Relaxed structures from a DFT study of a free-standing (110) film of 6 cation layers cut from tetragonal (P42/nmc) ZrO2; indexed on a 3.6 × 3.6 × 5.2 Å cell, with 1 × (O replaced by 2 F) on each face per 26 Å² cell

They can include metastable forms, forms that only their symmetry keeps from distorting, and reference structures, such as a clean host or a free molecule. Many lattices were held, and may come from another functional. Learned potentials proposed many of the starting structures, and made any amorphous part.

A film (4 F, 22 O and 12 Zr atoms), relaxed in r2SCAN+rVV10:
38
Lattice="5.0837 0 0 0 5.2038 0 0 0 29.2" pbc="T T F"
F 4.203 4.555 6.981
O 1.617 4.174 7.111
F 3.94 1.831 7.258
Zr 0.295 3.135 8.081
Zr 2.764 0.129 8.245
O 1.505 1.724 8.973
O 3.92 3.867 9.394
O 1.413 4.288 9.634
O 3.88 1.224 9.736
Zr 2.617 2.67 10.687
Zr 5.069 0.049 10.831
O 1.37 1.164 11.85
O 3.785 4.176 11.984
O 1.286 3.712 12.085
O 3.832 1.615 12.155
Zr 2.531 0.081 13.272
Zr 0.015 2.699 13.33
O 3.791 1.071 14.603
O 1.262 1.613 14.571
O 3.803 3.723 14.574
O 1.249 4.278 14.558
Zr 2.564 2.648 15.818
Zr 5.061 0.063 15.888
O 1.246 3.678 17.013
O 3.772 1.574 17.059
O 3.817 4.143 17.17
O 1.163 1.147 17.294
Zr 2.477 5.17 18.336
Zr 5.044 2.664 18.451
O 0.935 4.314 19.357
O 3.638 1.214 19.525
O 3.598 3.795 19.744
O 0.982 1.681 20.214
Zr 4.801 5.202 20.916
Zr 2.654 2.534 21.079
F 1.382 4.135 21.848
O 3.65 1.199 22.046
F 3.961 3.802 22.219

A film (4 F, 22 O and 12 Zr atoms), relaxed in r2SCAN+rVV10:
38
Lattice="5.0837 0 0 0 5.2038 0 0 0 29.1" pbc="T T F"
F 0.873 0.819 7.007
O 3.45 1.098 7.184
F 1.079 3.527 7.326
Zr 4.744 2.181 8.14
Zr 2.261 5.186 8.301
O 3.521 3.603 8.984
O 1.101 1.424 9.444
O 3.615 1.066 9.723
O 1.158 4.064 9.826
Zr 2.445 2.665 10.75
Zr 5.072 0.093 10.904
O 3.641 4.135 11.819
O 1.308 1.195 12.027
O 3.807 1.547 12.203
O 1.195 3.787 12.272
Zr 2.536 0.023 13.348
Zr 0.002 2.596 13.4
O 3.8 3.731 14.501
O 3.761 1.096 14.708
O 1.243 1.575 14.659
O 1.326 4.224 14.758
Zr 5.068 0.052 15.924
Zr 2.578 2.677 15.903
O 3.666 4.247 17.02
O 3.839 1.652 17.2
O 1.19 3.579 17.212
O 1.25 1.011 17.305
Zr 2.532 5.124 18.443
Zr 0.14 2.42 18.573
O 3.873 3.636 19.618
O 3.765 1.018 19.665
O 1.322 4.004 19.721
O 1.193 1.4 20.076
Zr 2.637 2.74 21.031
Zr 4.882 5.015 20.955
O 3.442 4.239 22.012
F 4.064 1.556 22.059
F 0.96 3.484 22.093

A film (4 F, 22 O and 12 Zr atoms), relaxed in r2SCAN+rVV10:
38
Lattice="5.0837 0 0 0 5.2038 0 0 0 29.1" pbc="T T F"
F 3.611 1.584 7.031
F 1.629 3.509 7.015
O 4.232 4.265 7.086
Zr 5.033 2.765 8.074
Zr 2.793 5.045 8.139
O 1.401 1.438 9.042
O 3.918 1.052 9.418
O 1.266 4.041 9.387
O 3.795 3.668 9.474
Zr 2.454 2.458 10.537
Zr 0.052 5.162 10.657
O 1.333 1.037 11.821
O 3.843 1.649 11.875
O 1.398 3.6 11.908
O 3.99 4.242 12.045
Zr 2.607 0.041 13.172
Zr 5.082 2.672 13.191
O 3.908 1.102 14.349
O 1.266 4.237 14.384
O 1.312 1.589 14.506
O 3.843 3.736 14.533
Zr 0.03 0.082 15.743
Zr 2.537 2.692 15.711
O 3.793 1.552 16.828
O 1.295 3.787 16.896
O 3.889 4.146 17.099
O 1.17 1.215 17.227
Zr 2.574 0.051 18.196
Zr 5.022 2.68 18.341
O 3.745 1.277 19.274
O 1.121 4.281 19.373
O 3.694 3.914 19.66
O 1.031 1.736 20.095
Zr 4.85 0.154 20.796
Zr 2.247 3.159 20.954
F 3.669 1.821 21.771
O 0.946 4.232 21.913
F 3.45 4.535 22.085

A film (4 F, 22 O and 12 Zr atoms), relaxed in r2SCAN+rVV10:
38
Lattice="5.0837 0 0 0 5.2038 0 0 0 29.9" pbc="T T F"
F 3.997 1.599 7.025
O 1.468 1.782 7.358
F 3.839 4.173 7.424
Zr 2.614 0.519 8.25
Zr 0.07 2.72 8.367
O 1.247 4.36 8.878
O 4.027 1.302 9.535
O 1.481 1.597 9.967
O 4.109 3.804 9.98
Zr 0.33 5.149 10.776
Zr 2.996 2.497 11.124
O 1.89 4.207 11.644
O 4.304 1.17 12.126
O 4.299 3.773 12.516
O 1.783 1.503 12.726
Zr 2.978 5.096 13.421
Zr 0.251 2.454 13.743
O 1.68 3.841 14.312
O 3.786 1.377 14.748
O 4.133 4.022 15.099
O 1.107 1.597 15.525
Zr 2.646 2.909 16.056
Zr 4.887 0.291 16.426
O 1.381 4.246 16.915
O 3.341 1.397 17.399
O 3.779 3.948 17.728
O 0.62 1.094 18.284
Zr 2.246 5.08 18.697
Zr 4.47 2.476 19.116
O 1 3.699 19.554
O 2.948 1.361 20.052
O 3.362 4.035 20.343
O 0.201 1.767 21.063
Zr 1.756 3.046 21.439
Zr 4.063 0.247 21.676
O 0.56 4.411 22.161
F 2.748 1.567 22.661
F 3.01 4.109 22.875
